Relaxed structures from a DFT study of B on Al's site next to C on N's site in AlN (P63mc)

They can include metastable forms and reference structures, such as a clean host or a free molecule. Learned potentials proposed many of the starting structures, and made any amorphous part.

A periodic cell (Al149BCN149, charge +2, net moment 1 μB), relaxed in HSE06:
300
Lattice="15.5237 0 0 -7.7618 13.4439 0 0 0 14.9044" pbc="T T T"
Al -0.018 1.795 0.005
Al 3.094 7.185 0.005
Al 6.196 7.187 0.011
Al 9.311 7.174 0.001
Al -4.662 9.86 0.001
Al 7.746 9.868 0.035
Al -6.231 12.551 0.011
Al 4.606 9.843 0.164
Al 6.198 12.6 0.164
C 3.947 12.062 0.42
N 3.338 12.413 1.776
N 9.348 1.749 1.868
N -0.001 1.788 1.9
N 3.106 1.792 1.894
N 6.218 1.788 1.887
N 12.433 1.76 1.874
N -1.556 4.474 1.888
N 1.551 4.483 1.892
N 4.658 4.48 1.894
N 7.774 4.461 1.887
N 10.871 4.467 1.886
N -3.1 7.168 1.891
N 0.005 7.177 1.888
N 3.109 7.174 1.9
N 6.226 7.153 1.905
N 9.323 7.161 1.896
N -4.645 9.856 1.896
N -1.538 9.862 1.886
N 1.588 9.864 1.874
N 7.777 9.85 1.93
N -6.186 12.543 1.905
N -3.081 12.548 1.887
N 0.054 12.541 1.868
N 4.702 9.795 2.014
N 6.288 12.542 2.014
Al 10.91 0.862 2.44
Al 1.604 11.631 2.44
Al 1.562 0.896 2.488
Al 4.661 0.897 2.478
Al 7.77 0.892 2.471
Al 13.996 0.904 2.535
Al 0.002 3.587 2.48
Al 3.105 3.585 2.481
Al 6.211 3.582 2.478
Al 9.327 3.565 2.47
Al 12.422 3.574 2.468
Al -1.549 6.272 2.474
Al 1.552 6.271 2.48
Al 4.663 6.267 2.488
Al 7.78 6.252 2.483
Al 10.876 6.264 2.479
Al 3.111 8.938 2.535
Al 6.261 8.912 2.546
Al 9.339 8.948 2.493
Al -3.092 8.96 2.479
Al 0.011 8.966 2.468
Al -4.629 11.647 2.483
Al 7.832 11.632 2.546
Al -1.528 11.651 2.47
Al 4.799 11.57 2.6
N 10.885 0.849 4.339
N 1.603 11.66 4.339
N 1.56 0.893 4.384
N 4.664 0.894 4.374
N 7.771 0.891 4.36
N 13.984 0.891 4.418
N 0.004 3.582 4.377
N 3.107 3.584 4.378
N 6.215 3.581 4.374
N 9.326 3.565 4.364
N 12.424 3.568 4.365
N -1.545 6.27 4.372
N 1.557 6.272 4.377
N 4.664 6.27 4.384
N 7.775 6.259 4.379
N 10.877 6.263 4.375
N 6.235 8.944 4.433
N -3.09 8.959 4.375
N 0.017 8.967 4.365
N 3.116 8.955 4.418
N 9.334 8.952 4.388
N -4.638 11.647 4.379
N 7.791 11.639 4.433
N -1.529 11.651 4.364
N 4.696 11.629 4.46
Al 9.326 1.776 4.941
Al 0.02 12.546 4.94
Al 0.019 1.799 4.978
Al 3.113 1.793 4.966
Al 6.214 1.79 4.957
Al 12.424 1.787 4.962
Al -1.549 4.478 4.96
Al 1.556 4.48 4.965
Al 4.661 4.474 4.966
Al 7.772 4.467 4.959
Al 10.874 4.473 4.956
Al 6.224 7.142 4.984
Al -3.097 7.166 4.961
Al 0.005 7.169 4.96
Al 3.109 7.151 4.978
Al 9.327 7.158 4.97
Al 4.678 9.829 5.018
Al 7.793 9.841 4.997
Al -4.64 9.855 4.97
Al -1.541 9.857 4.956
Al 1.56 9.858 4.962
Al -6.177 12.55 4.984
Al -3.087 12.547 4.959
Al 3.136 12.53 5.002
Al 6.246 12.545 5.018
N 9.319 1.788 6.839
N 0.007 12.546 6.839
N 0.009 1.796 6.871
N 3.107 1.794 6.865
N 6.211 1.792 6.854
N 12.417 1.793 6.855
N -1.552 4.479 6.86
N 1.553 4.481 6.864
N 4.658 4.479 6.865
N 7.765 4.475 6.857
N 10.869 4.478 6.855
N -3.102 7.169 6.86
N 0.002 7.171 6.86
N 3.106 7.16 6.871
N 6.214 7.154 6.876
N 9.318 7.165 6.868
N -4.65 9.859 6.868
N -1.548 9.859 6.855
N 1.551 9.861 6.855
N 4.665 9.854 6.925
N 7.777 9.85 6.886
N -3.098 12.548 6.857
N 3.118 12.54 6.91
N 6.218 12.544 6.925
N -6.193 12.552 6.876
Al 4.658 0.897 7.444
Al 7.76 0.897 7.427
Al 10.865 0.916 7.437
Al 13.978 0.918 7.443
Al 6.21 3.584 7.444
Al 9.316 3.586 7.435
Al 12.42 3.592 7.445
Al -1.552 6.274 7.446
Al 10.872 6.271 7.447
Al 3.089 8.946 7.443
Al -3.1 8.96 7.447
Al -0.005 8.959 7.445
Al 1.535 11.643 7.437
Al -1.552 11.65 7.435
Al 1.561 0.899 7.459
Al 0.002 3.591 7.452
Al 3.105 3.585 7.45
Al 1.548 6.269 7.452
Al 4.659 6.266 7.459
Al 7.77 6.264 7.455
Al 6.235 8.94 7.453
Al 9.331 8.953 7.461
Al -4.644 11.65 7.455
Al 4.67 11.644 7.489
Al 7.795 11.641 7.453
N 4.648 0.899 9.343
N 7.751 0.903 9.328
N 10.853 0.93 9.329
N 13.969 0.926 9.34
N 6.203 3.592 9.343
N 9.307 3.596 9.335
N 12.414 3.59 9.346
N -1.556 6.276 9.347
N 10.865 6.276 9.346
N 6.229 8.946 9.348
N -3.107 8.963 9.346
N -0.007 8.964 9.346
N 3.078 8.95 9.34
N 1.517 11.647 9.329
N 7.786 11.643 9.348
N -1.565 11.653 9.335
N 1.545 0.897 9.36
N -0.005 3.593 9.352
N 3.098 3.589 9.35
N 1.543 6.274 9.352
N 4.653 6.28 9.36
N 7.763 6.274 9.354
N 9.317 8.961 9.36
N -4.657 11.651 9.354
N 4.656 11.652 9.493
Al 3.019 12.598 9.838
Al 0.004 1.812 9.94
Al 3.099 1.798 9.935
Al 6.194 1.802 9.92
Al 9.287 1.817 9.911
Al 12.413 1.81 9.928
Al -1.558 4.489 9.935
Al 1.547 4.485 9.937
Al 4.65 4.484 9.935
Al 7.754 4.485 9.931
Al 10.86 4.488 9.928
Al -3.108 7.172 9.932
Al -0.009 7.172 9.935
Al 3.091 7.158 9.94
Al 6.215 7.157 9.947
Al 9.316 7.169 9.939
Al 4.655 9.761 9.871
Al -4.655 9.858 9.939
Al -1.561 9.862 9.928
Al 1.535 9.856 9.928
Al 7.772 9.853 9.946
Al -6.196 12.55 9.947
Al -3.112 12.553 9.931
Al -0.035 12.56 9.911
Al 6.293 12.599 9.871
Al 4.641 11.661 11.707
N -0.023 1.792 11.842
N 3.085 1.799 11.834
N 6.184 1.808 11.818
N 9.286 1.805 11.809
N 12.395 1.783 11.838
N -1.568 4.482 11.837
N 1.539 4.49 11.837
N 4.642 4.496 11.834
N 7.748 4.492 11.832
N 10.855 4.483 11.828
N -3.111 7.174 11.831
N -0.008 7.184 11.837
N 3.094 7.191 11.842
N 9.307 7.177 11.839
N 4.646 9.846 11.797
N -4.667 9.863 11.839
N -1.559 9.868 11.828
N 1.549 9.885 11.838
N 7.744 9.869 11.85
N -3.121 12.555 11.832
N -0.024 12.566 11.809
N 3.066 12.571 11.752
N 6.215 12.564 11.797
N 6.199 7.192 11.851
N -6.233 12.546 11.851
Al 10.826 0.904 12.348
Al 1.525 11.683 12.348
Al 1.538 0.901 12.424
Al 4.637 0.905 12.413
Al 7.726 0.917 12.394
Al 13.953 0.896 12.421
Al -0.012 3.59 12.419
Al 3.092 3.593 12.419
Al 6.192 3.598 12.413
Al 9.298 3.598 12.406
Al 12.403 3.587 12.414
Al -1.561 6.279 12.417
Al 1.542 6.282 12.419
Al 4.646 6.285 12.424
Al 7.754 6.284 12.422
Al 10.861 6.279 12.415
Al -3.112 8.966 12.415
Al -0.01 8.976 12.414
Al 3.096 8.979 12.421
Al 6.196 8.982 12.441
Al 9.306 8.968 12.426
Al -4.67 11.653 12.422
Al -1.571 11.659 12.406
Al 7.739 11.654 12.441
N 10.74 0.747 14.269
N 1.526 0.895 14.323
N 4.634 0.903 14.311
N 7.711 0.926 14.291
N 13.93 0.859 14.321
N 12.388 3.534 14.313
N -0.018 3.58 14.316
N 3.091 3.593 14.316
N 6.193 3.603 14.311
N 9.306 3.574 14.306
N -1.555 6.275 14.315
N 1.548 6.292 14.316
N 4.645 6.298 14.323
N 7.748 6.292 14.32
N 10.862 6.271 14.314
N -3.104 8.969 14.314
N 0.029 9.016 14.313
N 3.116 9.018 14.321
N 9.292 8.976 14.327
N -4.68 11.654 14.321
N -1.547 11.665 14.306
N 1.619 11.836 14.269
N 6.15 9.035 14.351
N 7.669 11.667 14.351
B 2.802 12.723 14.527
Al 12.372 1.731 14.888
Al 3.085 1.799 14.902
Al 6.171 1.815 14.896
Al 9.251 1.791 14.881
Al -1.571 4.471 14.897
Al 1.539 4.489 14.901
Al 4.642 4.495 14.902
Al 7.749 4.488 14.896
Al 10.856 4.476 14.897
Al -3.108 7.172 14.9
Al 0 7.192 14.897
Al -1.553 9.871 14.897
Al 1.582 9.931 14.888
Al -3.117 12.556 14.896
Al -0.03 12.604 14.881

A periodic cell (Al149BCN149, net moment 1 μB), relaxed in HSE06:
300
Lattice="15.5237 0 0 -7.7618 13.4439 0 0 0 14.9044" pbc="T T T"
Al 12.392 1.734 0.003
Al 0.007 1.808 -0.001
Al 3.104 1.792 -0.001
Al 6.203 1.796 0.003
Al 9.312 1.751 0.012
Al 1.548 4.482 0
Al 4.656 4.48 0
Al 7.766 4.471 -0.001
Al 10.863 4.47 0.003
Al -3.106 7.171 0
Al 3.094 7.154 0.003
Al 6.205 7.17 -0.001
Al 9.312 7.17 -0.001
Al 4.602 9.835 0.002
Al -4.658 9.86 -0.001
Al -1.544 9.867 0.003
Al 1.592 9.908 0.006
Al -3.093 12.549 -0.001
Al 0.036 12.57 0.012
B 3.055 12.573 0.063
N 3.075 12.564 1.721
N -0.002 1.794 1.896
N 3.101 1.792 1.897
N 6.201 1.796 1.901
N 9.299 1.797 1.903
N 12.415 1.789 1.894
N -1.557 4.48 1.895
N 1.548 4.481 1.899
N 4.654 4.481 1.899
N 7.759 4.481 1.897
N 10.862 4.481 1.899
N -3.108 7.171 1.898
N -0.002 7.173 1.896
N 3.099 7.163 1.9
N 6.207 7.169 1.897
N 9.312 7.171 1.897
N 4.648 9.843 1.902
N -4.66 9.859 1.896
N -1.555 9.861 1.899
N 1.554 9.861 1.898
N 7.757 9.859 1.893
N -6.216 12.547 1.892
N -3.108 12.548 1.897
N -0.012 12.556 1.903
N 6.201 12.552 1.87
Al 10.855 0.885 2.432
Al 1.556 11.665 2.433
Al 4.624 11.661 2.402
Al 1.549 0.896 2.482
Al 4.652 0.896 2.485
Al 7.752 0.901 2.488
Al 13.966 0.899 2.474
Al -0.005 3.586 2.484
Al 3.101 3.585 2.484
Al 6.206 3.587 2.486
Al 9.31 3.585 2.484
Al 12.414 3.581 2.478
Al -1.555 6.274 2.48
Al 1.547 6.272 2.486
Al 4.654 6.273 2.485
Al 7.759 6.273 2.482
Al 10.864 6.274 2.483
Al -3.106 8.964 2.483
Al 0 8.967 2.479
Al 3.096 8.955 2.486
Al 6.205 8.962 2.481
Al 9.311 8.964 2.481
Al -4.661 11.652 2.48
Al -1.556 11.653 2.484
Al 7.752 11.651 2.47
N 10.862 0.883 4.345
N 1.561 11.66 4.347
N 4.639 11.66 4.328
N 1.549 0.896 4.38
N 4.654 0.896 4.383
N 7.756 0.898 4.383
N 13.969 0.895 4.371
N -0.004 3.585 4.382
N 3.102 3.585 4.382
N 6.208 3.586 4.384
N 9.313 3.585 4.382
N 12.415 3.583 4.377
N -1.554 6.274 4.38
N 1.549 6.274 4.384
N 4.655 6.274 4.383
N 7.76 6.274 4.382
N 10.865 6.274 4.382
N -3.106 8.963 4.382
N -0.001 8.965 4.379
N 3.1 8.96 4.38
N 6.207 8.964 4.379
N 9.312 8.963 4.38
N -4.66 11.652 4.38
N -1.554 11.652 4.382
N 7.754 11.652 4.371
Al 12.411 1.787 4.949
Al 4.651 9.868 4.944
Al 6.196 12.545 4.945
Al -0.004 1.791 4.964
Al 3.102 1.792 4.967
Al 6.207 1.793 4.971
Al 9.316 1.788 4.954
Al -1.557 4.48 4.966
Al 1.549 4.481 4.968
Al 4.655 4.482 4.969
Al 7.761 4.481 4.969
Al 10.865 4.48 4.967
Al -3.106 7.17 4.967
Al -0.002 7.173 4.968
Al 3.102 7.17 4.969
Al 6.207 7.171 4.967
Al 9.312 7.17 4.967
Al -4.659 9.859 4.966
Al -1.553 9.86 4.968
Al 1.552 9.867 4.953
Al 7.759 9.86 4.962
Al -6.215 12.547 4.962
Al -3.106 12.547 4.968
Al 0.004 12.548 4.954
Al 3.103 12.548 4.957
N -0.003 1.792 6.864
N 3.104 1.792 6.866
N 6.211 1.791 6.87
N 9.317 1.789 6.856
N 12.415 1.79 6.852
N -1.555 4.481 6.866
N 1.551 4.482 6.866
N 4.657 4.481 6.867
N 7.763 4.48 6.868
N 10.866 4.479 6.867
N -3.105 7.17 6.867
N -0.001 7.173 6.867
N 3.104 7.173 6.868
N 6.209 7.171 6.866
N 9.314 7.17 6.866
N -4.657 9.859 6.865
N -1.551 9.86 6.868
N 1.552 9.864 6.856
N 4.656 9.864 6.851
N 7.761 9.859 6.862
N -6.211 12.547 6.862
N -3.103 12.547 6.867
N 0.004 12.547 6.857
N 3.106 12.547 6.856
N 6.205 12.546 6.85
Al 1.551 0.896 7.448
Al 10.866 0.896 7.446
Al 13.966 0.895 7.444
Al -0.002 3.585 7.45
Al 3.104 8.968 7.446
Al 6.207 8.965 7.444
Al 9.314 8.963 7.449
Al 1.553 11.652 7.448
Al 4.658 11.651 7.445
Al 7.76 11.652 7.443
Al 4.657 0.896 7.452
Al 7.766 0.894 7.451
Al 3.104 3.585 7.451
Al 6.21 3.585 7.453
Al 9.315 3.58 7.452
Al 12.417 3.58 7.451
Al -1.553 6.274 7.453
Al 1.551 6.275 7.452
Al 4.657 6.274 7.451
Al 7.762 6.273 7.452
Al 10.867 6.272 7.452
Al -3.103 8.963 7.452
Al 0.004 8.966 7.453
Al -4.656 11.651 7.45
Al -1.547 11.653 7.452
N 1.553 0.896 9.346
N 10.868 0.893 9.344
N 13.968 0.897 9.348
N -0.001 3.587 9.348
N 3.105 3.586 9.349
N 4.658 6.274 9.349
N 6.209 8.963 9.347
N 9.316 8.962 9.349
N -4.653 11.652 9.349
N 1.558 11.653 9.345
N 4.664 11.651 9.346
N 7.764 11.652 9.345
N 4.659 0.896 9.351
N 7.769 0.893 9.355
N 6.211 3.584 9.351
N 9.316 3.577 9.354
N 12.419 3.577 9.353
N -1.551 6.274 9.353
N 1.552 6.276 9.35
N 7.763 6.271 9.352
N 10.868 6.271 9.351
N -3.101 8.963 9.351
N 0.008 8.968 9.355
N 3.106 8.969 9.352
N -1.543 11.654 9.354
Al 0.001 1.794 9.929
Al 3.106 1.793 9.934
Al 6.214 1.79 9.936
Al 12.411 1.786 9.948
Al -1.554 4.48 9.938
Al 1.552 4.483 9.934
Al 4.658 4.481 9.935
Al 7.765 4.477 9.938
Al 10.867 4.478 9.938
Al -3.104 7.17 9.937
Al 0.001 7.174 9.939
Al 3.105 7.172 9.933
Al 6.211 7.169 9.935
Al 9.316 7.169 9.936
Al -4.655 9.859 9.935
Al -1.548 9.861 9.939
Al 4.66 9.86 9.935
Al 7.763 9.858 9.932
Al -6.205 12.548 9.932
Al -3.098 12.547 9.937
Al 3.109 12.547 9.926
Al 6.216 12.55 9.927
Al 9.323 1.785 9.95
Al 1.556 9.87 9.951
Al 0.012 12.545 9.951
N 0.003 1.796 11.826
N 3.107 1.793 11.832
N 6.214 1.79 11.833
N -1.558 4.478 11.838
N 1.553 4.483 11.831
N 4.658 4.481 11.833
N 7.767 4.475 11.837
N 10.866 4.478 11.836
N -3.105 7.171 11.835
N 0.001 7.178 11.84
N 3.106 7.172 11.829
N 6.211 7.17 11.835
N 9.315 7.169 11.834
N -4.655 9.859 11.834
N -1.548 9.861 11.837
N 4.663 9.867 11.846
N 7.763 9.858 11.831
N -6.203 12.548 11.831
N -3.093 12.547 11.837
N 3.125 12.54 11.82
N 6.222 12.552 11.833
N 9.332 1.775 11.855
N 12.403 1.776 11.855
N 1.561 9.883 11.858
N 0.027 12.542 11.855
Al 1.554 0.899 12.416
Al 4.66 0.897 12.42
Al 7.764 0.896 12.43
Al 13.976 0.908 12.418
Al 0.001 3.588 12.418
Al 3.105 3.586 12.419
Al 6.211 3.583 12.421
Al 9.32 3.572 12.426
Al 12.413 3.575 12.427
Al -1.552 6.275 12.422
Al 1.553 6.276 12.42
Al 4.656 6.273 12.42
Al 7.764 6.269 12.42
Al 10.867 6.271 12.421
Al -3.1 8.964 12.421
Al 0.008 8.975 12.428
Al 3.103 8.961 12.427
Al 6.213 8.961 12.425
Al 9.316 8.962 12.419
Al 7.772 11.65 12.415
Al -4.649 11.652 12.419
Al -1.536 11.653 12.426
Al 4.672 11.666 12.39
Al 10.867 0.849 12.481
Al 1.598 11.676 12.478
N 1.552 0.899 14.314
N 4.655 0.897 14.317
N 7.747 0.905 14.322
N 13.987 0.934 14.306
N -0.001 3.592 14.315
N 3.102 3.585 14.318
N 6.208 3.585 14.318
N 9.321 3.557 14.323
N 12.401 3.55 14.324
N -1.553 6.274 14.32
N 1.545 6.269 14.316
N 4.654 6.271 14.317
N 7.761 6.269 14.318
N 10.865 6.268 14.319
N 3.081 8.926 14.314
N -3.1 8.966 14.319
N 0.022 8.996 14.325
N 6.192 8.97 14.319
N 9.308 8.966 14.318
N -4.653 11.653 14.317
N -1.523 11.659 14.323
N 7.747 11.659 14.309
N 10.83 0.724 14.402
N 1.687 11.767 14.4
C 4.405 11.772 14.465
Al -1.563 4.47 14.901
Al 0.004 7.184 14.902
Al 7.748 9.864 14.902
Al -6.212 12.55 14.899
Al 6.203 12.602 14.869

A periodic cell (Al149BCN149, charge -1), relaxed in HSE06:
300
Lattice="15.5237 0 0 -7.7618 13.4439 0 0 0 14.9044" pbc="T T T"
Al 9.331 1.737 0.006
Al 12.401 1.737 0.006
Al 0.005 1.792 0.004
Al 3.104 1.79 0.002
Al 6.204 1.792 0.004
Al -1.559 4.472 -0.001
Al 1.55 4.482 0.002
Al 4.658 4.482 0.002
Al 7.767 4.472 -0.001
Al 10.866 4.46 -0.001
Al -3.104 7.169 0
Al 0.005 7.181 0
Al 3.104 7.168 0.004
Al 6.203 7.181 0
Al 9.313 7.169 0
Al -4.658 9.86 0.001
Al -1.54 9.866 0.002
Al 1.59 9.89 0.008
Al 4.619 9.89 0.008
Al 7.748 9.866 0.002
Al 0.073 12.567 0.001
B 3.104 12.554 0.045
Al 6.135 12.567 0.001
N 3.104 12.504 1.726
N 0.011 1.795 1.903
N 3.104 1.792 1.901
N 6.198 1.795 1.903
N 9.281 1.806 1.921
N 12.451 1.806 1.921
N -1.549 4.486 1.899
N 1.553 4.481 1.901
N 4.656 4.481 1.901
N 7.758 4.486 1.899
N 10.866 4.481 1.899
N -3.105 7.171 1.899
N 0 7.17 1.899
N 3.104 7.163 1.902
N 6.208 7.17 1.899
N 9.314 7.171 1.899
N 1.553 9.844 1.902
N 4.655 9.844 1.902
N -4.658 9.858 1.9
N -1.552 9.858 1.9
N 7.761 9.858 1.9
N -6.212 12.546 1.897
N -3.104 12.546 1.897
N 0.003 12.55 1.898
N 6.206 12.55 1.898
Al 10.866 0.87 2.341
Al 1.573 11.654 2.427
Al 4.635 11.654 2.427
Al 1.553 0.895 2.486
Al 4.655 0.895 2.486
Al 7.755 0.898 2.484
Al 13.977 0.898 2.484
Al -0.001 3.585 2.484
Al 3.104 3.584 2.485
Al 6.21 3.585 2.484
Al 9.311 3.583 2.482
Al 12.421 3.583 2.482
Al -1.552 6.274 2.482
Al 1.551 6.273 2.486
Al 4.657 6.273 2.486
Al 7.76 6.274 2.482
Al 10.866 6.271 2.481
Al -3.104 8.963 2.484
Al 0.002 8.963 2.482
Al 3.104 8.957 2.484
Al 6.207 8.963 2.482
Al 9.312 8.963 2.484
Al -4.658 11.652 2.481
Al -1.545 11.653 2.477
Al 7.753 11.653 2.477
N 10.866 0.878 4.309
N 1.561 11.653 4.345
N 4.648 11.653 4.345
N 1.554 0.895 4.385
N 4.655 0.895 4.385
N 7.752 0.893 4.381
N 13.98 0.893 4.381
N 0 3.585 4.384
N 3.104 3.585 4.385
N 6.208 3.585 4.384
N 9.314 3.591 4.382
N 12.418 3.591 4.382
N -1.552 6.275 4.383
N 1.551 6.273 4.385
N 4.657 6.273 4.385
N 7.76 6.275 4.383
N 10.866 6.277 4.382
N -3.105 8.963 4.384
N -0.001 8.962 4.382
N 3.104 8.957 4.381
N 6.21 8.962 4.382
N 9.314 8.963 4.384
N -1.553 11.649 4.378
N 7.761 11.649 4.378
N -4.658 11.651 4.382
Al 9.325 1.782 4.925
Al 12.407 1.782 4.925
Al 0.007 12.545 4.947
Al 6.201 12.545 4.948
Al 3.104 12.553 4.94
Al -0.001 1.791 4.968
Al 3.104 1.791 4.97
Al 6.21 1.791 4.968
Al -1.555 4.48 4.967
Al 1.551 4.481 4.97
Al 4.657 4.481 4.97
Al 7.763 4.48 4.967
Al 10.866 4.482 4.964
Al -3.105 7.17 4.968
Al -0.001 7.172 4.97
Al 3.104 7.17 4.971
Al 6.209 7.172 4.97
Al 9.314 7.17 4.968
Al -4.658 9.86 4.969
Al -1.551 9.86 4.967
Al 1.555 9.865 4.951
Al 4.654 9.865 4.951
Al 7.76 9.86 4.967
Al -6.213 12.546 4.968
Al -3.103 12.546 4.968
N 9.317 1.79 6.837
N 12.415 1.79 6.837
N 0.001 12.545 6.849
N 3.104 12.547 6.842
N 6.207 12.545 6.849
N -0.001 1.792 6.867
N 3.104 1.792 6.869
N 6.209 1.792 6.867
N -1.552 4.483 6.866
N 1.552 4.482 6.869
N 4.656 4.482 6.869
N 7.76 4.483 6.866
N 10.866 4.484 6.862
N -3.105 7.171 6.868
N 0 7.172 6.869
N 3.104 7.172 6.87
N 6.209 7.172 6.869
N 9.313 7.171 6.868
N -4.658 9.86 6.869
N -1.552 9.86 6.868
N 1.553 9.86 6.853
N 4.656 9.86 6.853
N 7.76 9.86 6.868
N -6.211 12.546 6.868
N -3.104 12.546 6.868
Al 7.769 0.894 7.439
Al 10.866 0.897 7.431
Al 13.963 0.894 7.44
Al 9.315 3.578 7.44
Al 12.417 3.578 7.44
Al 1.553 11.653 7.438
Al 4.655 11.653 7.438
Al 1.55 0.895 7.454
Al 4.659 0.895 7.454
Al -0.002 3.584 7.453
Al 3.104 3.585 7.455
Al 6.211 3.584 7.453
Al -1.553 6.274 7.454
Al 1.552 6.275 7.455
Al 4.657 6.275 7.455
Al 7.761 6.274 7.454
Al 10.866 6.272 7.453
Al -3.104 8.964 7.454
Al 0.004 8.967 7.453
Al 3.104 8.969 7.45
Al 6.204 8.967 7.453
Al 9.312 8.964 7.454
Al -4.658 11.653 7.456
Al -1.546 11.654 7.453
Al 7.755 11.654 7.453
N 7.766 0.893 9.341
N 10.866 0.898 9.321
N 13.966 0.893 9.341
N 9.314 3.583 9.339
N 12.418 3.583 9.339
N 1.55 11.651 9.329
N 4.658 11.651 9.33
N 1.551 0.896 9.352
N 4.658 0.896 9.352
N -0.001 3.585 9.35
N 3.104 3.585 9.352
N 6.21 3.585 9.35
N -1.552 6.275 9.353
N 1.552 6.275 9.353
N 4.656 6.275 9.353
N 7.76 6.275 9.353
N 10.866 6.275 9.351
N -3.104 8.965 9.353
N 0.005 8.967 9.354
N 3.104 8.97 9.353
N 6.203 8.967 9.354
N 9.312 8.965 9.353
N -4.658 11.653 9.355
N -1.546 11.655 9.354
N 7.755 11.655 9.354
Al -0.008 1.79 9.936
Al 3.104 1.792 9.939
Al 6.216 1.79 9.936
Al 9.322 1.788 9.938
Al 12.41 1.788 9.938
Al -1.558 4.478 9.938
Al 1.55 4.481 9.939
Al 4.658 4.481 9.939
Al 7.766 4.478 9.938
Al 10.866 4.476 9.934
Al -3.105 7.17 9.94
Al 0 7.174 9.941
Al 3.104 7.176 9.938
Al 6.208 7.174 9.941
Al 9.314 7.17 9.94
Al -4.658 9.86 9.941
Al -1.549 9.862 9.941
Al 1.555 9.874 9.95
Al 4.653 9.874 9.95
Al 7.757 9.862 9.941
Al -6.215 12.548 9.942
Al -3.101 12.548 9.942
Al 0.014 12.548 9.949
Al 6.194 12.548 9.949
Al 3.104 12.55 9.915
N -0.003 1.791 11.831
N 3.104 1.791 11.835
N 6.212 1.791 11.831
N 9.319 1.791 11.823
N 12.413 1.791 11.823
N -1.556 4.481 11.835
N 1.551 4.482 11.836
N 4.657 4.482 11.836
N 7.764 4.481 11.835
N 10.866 4.481 11.832
N -3.105 7.172 11.837
N 0.001 7.177 11.839
N 3.104 7.174 11.835
N 6.208 7.177 11.839
N 9.314 7.172 11.837
N -4.658 9.86 11.838
N -1.55 9.862 11.838
N 7.758 9.862 11.838
N -6.217 12.545 11.841
N -3.099 12.545 11.841
N 3.104 12.54 11.777
N 1.556 9.879 11.852
N 4.652 9.879 11.852
N 0.022 12.544 11.853
N 6.186 12.544 11.853
Al 1.547 0.897 12.423
Al 4.661 0.897 12.423
Al 7.775 0.901 12.433
Al 13.957 0.901 12.433
Al -0.004 3.582 12.422
Al 3.104 3.585 12.423
Al 6.213 3.582 12.422
Al 9.319 3.569 12.426
Al 12.413 3.569 12.426
Al -1.552 6.273 12.423
Al 1.552 6.276 12.423
Al 4.656 6.276 12.423
Al 7.761 6.273 12.423
Al 10.866 6.268 12.423
Al -3.102 8.965 12.424
Al 0.009 8.975 12.428
Al 3.104 8.969 12.429
Al 6.2 8.975 12.428
Al 9.31 8.965 12.424
Al -4.658 11.653 12.425
Al -1.534 11.656 12.43
Al 7.742 11.656 12.43
Al 10.866 0.854 12.486
Al 1.604 11.683 12.475
Al 4.605 11.683 12.475
N 1.557 0.896 14.319
N 4.651 0.896 14.319
N 7.729 0.903 14.32
N 14.003 0.903 14.32
N 0.003 3.587 14.319
N 3.104 3.585 14.321
N 6.205 3.587 14.319
N 9.313 3.57 14.321
N 12.419 3.57 14.321
N -1.549 6.277 14.321
N 1.552 6.274 14.32
N 4.656 6.274 14.32
N 7.757 6.277 14.321
N 10.866 6.269 14.321
N 3.104 8.948 14.321
N -3.1 8.967 14.322
N 0.02 8.983 14.325
N 6.189 8.983 14.325
N 9.308 8.967 14.322
N -4.658 11.653 14.323
N -1.514 11.657 14.327
N 7.722 11.657 14.327
C 10.866 0.658 14.43
N 1.71 11.709 14.394
N 4.498 11.709 14.394
Al -6.227 12.548 14.902
Al -3.088 12.548 14.902
